Relaxed structures: Ti2NbSi6

Films of Ti2NbSi6 with (001) faces were cut to different thicknesses. Each has the bulk's composition, and bare surfaces. Indices refer to the conventional cell of the ordered crystal (C222). On the hexagonal axes of the simpler crystal in which Ti and Nb aren't told apart, (001) is of the type {0001}. The in-plane lattice was held at the bulk's, and all atoms relaxed.

Ti2NbSi6 (C222), relaxed in r2SCAN:
{"group": "C222", "cell": {"a": 4.745, "b": 8.189, "c": 6.568}, "sites": [["Nb", "2a", 0, 0, 0], ["Si", "4g", 0, 0.3365, 0], ["Si", "8l", 0.2368, 0.4193, 0.3358], ["Ti", "4k", 0.25, 0.25, 0.6673]]}

Ti2NbSi6 (C222), relaxed in PBEsol:
{"group": "C222", "cell": {"a": 4.723, "b": 8.151, "c": 6.551}, "sites": [["Nb", "2a", 0, 0, 0], ["Si", "4g", 0, 0.3359, 0], ["Si", "8l", 0.2389, 0.4186, 0.3359], ["Ti", "4k", 0.25, 0.25, 0.6673]]}

Ti2NbSi6 (C222), relaxed in r2SCAN+D3(BJ):
{"group": "C222", "cell": {"a": 4.714, "b": 8.135, "c": 6.534}, "sites": [["Nb", "2a", 0, 0, 0], ["Si", "4g", 0, 0.3365, 0], ["Si", "8l", 0.2371, 0.4191, 0.336], ["Ti", "4k", 0.25, 0.25, 0.6673]]}

The (001) surface of Ti2NbSi6 (C222), 6.6 Å film, relaxed in r2SCAN:
9
Lattice="4.732 0.0003 0 -2.353 4.1055 0 0 0 17.4016" pbc="T T F"
Si 1.211 0.646 6.487
Ti -1.177 2.053 6.512
Si 1.168 3.46 6.487
Nb 0 0 8.701
Si 2.333 1.39 8.701
Si 0.046 2.715 8.701
Ti 2.366 0 10.89
Si -0.042 1.372 10.914
Si 2.421 2.734 10.914

The (001) surface of Ti2NbSi6 (C222), 6.6 Å film, relaxed in PBEsol:
9
Lattice="4.7101 0 0 -2.3425 4.0863 0 0 0 17.4016" pbc="T T F"
Si 1.201 0.662 6.497
Ti -1.171 2.043 6.515
Si 1.166 3.424 6.497
Nb 0 0 8.701
Si 2.333 1.377 8.701
Si 0.035 2.709 8.701
Ti 2.355 0 10.886
Si -0.023 1.372 10.905
Si 2.391 2.715 10.905

The (001) surface of Ti2NbSi6 (C222), 6.6 Å film, relaxed in r2SCAN+D3(BJ):
9
Lattice="4.7012 0.0003 0 -2.3378 4.0787 0 0 0 17.4016" pbc="T T F"
Si 1.199 0.649 6.491
Ti -1.169 2.039 6.506
Si 1.165 3.43 6.491
Nb 0 0 8.701
Si 2.323 1.378 8.701
Si 0.04 2.701 8.701
Ti 2.351 0 10.895
Si -0.033 1.362 10.91
Si 2.397 2.717 10.91

The (001) surface of Ti2NbSi6 (C222), 13.1 Å film, relaxed in r2SCAN:
18
Lattice="4.732 0.0003 0 -2.353 4.1055 0 0 0 23.9535" pbc="T T F"
Si 1.208 0.656 6.504
Ti -1.177 2.053 6.474
Si 1.171 3.449 6.504
Nb 0 0 8.712
Si 2.354 1.405 8.681
Si 0.025 2.701 8.681
Ti 2.366 0 10.863
Si 0.052 1.416 10.911
Si 2.327 2.69 10.911
Si 1.203 0.749 13.043
Si 1.176 3.357 13.043
Ti -1.177 2.053 13.091
Nb 0 0 15.241
Si 2.331 1.365 15.272
Si 0.048 2.741 15.272
Si -0.031 1.375 17.449
Si 2.41 2.731 17.449
Ti 2.366 0 17.48

The (001) surface of Ti2NbSi6 (C222), 13.1 Å film, relaxed in PBEsol:
18
Lattice="4.7101 0 0 -2.3425 4.0863 0 0 0 23.9535" pbc="T T F"
Si 1.2 0.661 6.518
Ti -1.171 2.043 6.487
Si 1.168 3.425 6.518
Nb 0 0 8.719
Si 2.35 1.394 8.69
Si 0.018 2.692 8.69
Ti 2.355 0 10.866
Si 0.042 1.403 10.913
Si 2.326 2.683 10.913
Si 1.196 0.734 13.04
Si 1.171 3.352 13.04
Ti -1.171 2.043 13.088
Nb 0 0 15.234
Si 2.327 1.354 15.263
Si 0.041 2.732 15.263
Si -0.023 1.37 17.436
Si 2.391 2.716 17.436
Ti 2.355 0 17.467

The (001) surface of Ti2NbSi6 (C222), 13.1 Å film, relaxed in r2SCAN+D3(BJ):
18
Lattice="4.7012 0.0003 0 -2.3378 4.0787 0 0 0 23.9535" pbc="T T F"
Si 1.2 0.656 6.523
Ti -1.169 2.039 6.487
Si 1.163 3.423 6.523
Nb 0 0 8.725
Si 2.341 1.395 8.697
Si 0.023 2.684 8.697
Ti 2.351 0 10.869
Si 0.049 1.405 10.916
Si 2.314 2.674 10.916
Si 1.195 0.741 13.037
Si 1.169 3.338 13.037
Ti -1.169 2.039 13.085
Nb 0 0 15.229
Si 2.317 1.355 15.257
Si 0.046 2.724 15.257
Si -0.028 1.367 17.431
Si 2.391 2.712 17.431
Ti 2.351 0 17.467

The (001) surface of Ti2NbSi6 (C222), 19.7 Å film, relaxed in r2SCAN:
27
Lattice="4.732 0.0003 0 -2.353 4.1055 0 0 0 30.5054" pbc="T T F"
Si 1.206 0.658 6.499
Ti -1.177 2.053 6.465
Si 1.173 3.448 6.499
Nb 0 0 8.707
Si 2.356 1.404 8.676
Si 0.023 2.701 8.676
Ti 2.366 0 10.856
Si 0.057 1.414 10.909
Si 2.322 2.691 10.909
Si 1.2 0.745 13.05
Ti -1.177 2.053 13.069
Si 1.179 3.361 13.05
Nb 0 0 15.253
Si 2.346 1.383 15.253
Si 0.033 2.723 15.253
Ti 2.366 0 17.437
Si 0.049 1.412 17.455
Si 2.33 2.694 17.455
Si 1.199 0.753 19.596
Ti -1.177 2.053 19.65
Si 1.18 3.353 19.596
Nb 0 0 21.799
Si 2.332 1.363 21.83
Si 0.047 2.742 21.83
Ti 2.366 0 24.04
Si -0.029 1.374 24.006
Si 2.408 2.732 24.006

The (001) surface of Ti2NbSi6 (C222), 19.7 Å film, relaxed in PBEsol:
27
Lattice="4.7101 0 0 -2.3425 4.0863 0 0 0 30.5054" pbc="T T F"
Si 1.2 0.663 6.521
Ti -1.171 2.043 6.487
Si 1.168 3.423 6.521
Nb 0 0 8.721
Si 2.351 1.394 8.693
Si 0.017 2.692 8.693
Ti 2.355 0 10.867
Si 0.047 1.402 10.919
Si 2.32 2.685 10.919
Si 1.195 0.731 13.055
Ti -1.171 2.043 13.074
Si 1.173 3.355 13.055
Nb 0 0 15.253
Si 2.34 1.373 15.253
Si 0.028 2.713 15.253
Ti 2.355 0 17.432
Si 0.04 1.4 17.45
Si 2.328 2.686 17.45
Si 1.192 0.738 19.586
Ti -1.171 2.043 19.639
Si 1.175 3.348 19.586
Nb 0 0 21.784
Si 2.327 1.353 21.812
Si 0.04 2.733 21.812
Ti 2.355 0 24.019
Si -0.021 1.371 23.984
Si 2.389 2.716 23.984

The (001) surface of Ti2NbSi6 (C222), 19.7 Å film, relaxed in r2SCAN+D3(BJ):
27
Lattice="4.7012 0.0003 0 -2.3378 4.0787 0 0 0 30.5054" pbc="T T F"
Si 1.198 0.658 6.534
Ti -1.169 2.039 6.494
Si 1.165 3.421 6.534
Nb 0 0 8.735
Si 2.342 1.395 8.708
Si 0.021 2.684 8.708
Ti 2.351 0 10.878
Si 0.055 1.404 10.931
Si 2.309 2.675 10.931
Si 1.193 0.738 13.06
Ti -1.169 2.039 13.079
Si 1.17 3.341 13.06
Nb 0 0 15.253
Si 2.331 1.373 15.253
Si 0.032 2.706 15.253
Ti 2.351 0 17.426
Si 0.047 1.402 17.445
Si 2.317 2.677 17.445
Si 1.19 0.746 19.575
Ti -1.169 2.039 19.628
Si 1.173 3.333 19.575
Nb 0 0 21.77
Si 2.318 1.353 21.798
Si 0.046 2.726 21.798
Ti 2.351 0 24.011
Si -0.026 1.367 23.971
Si 2.389 2.712 23.971
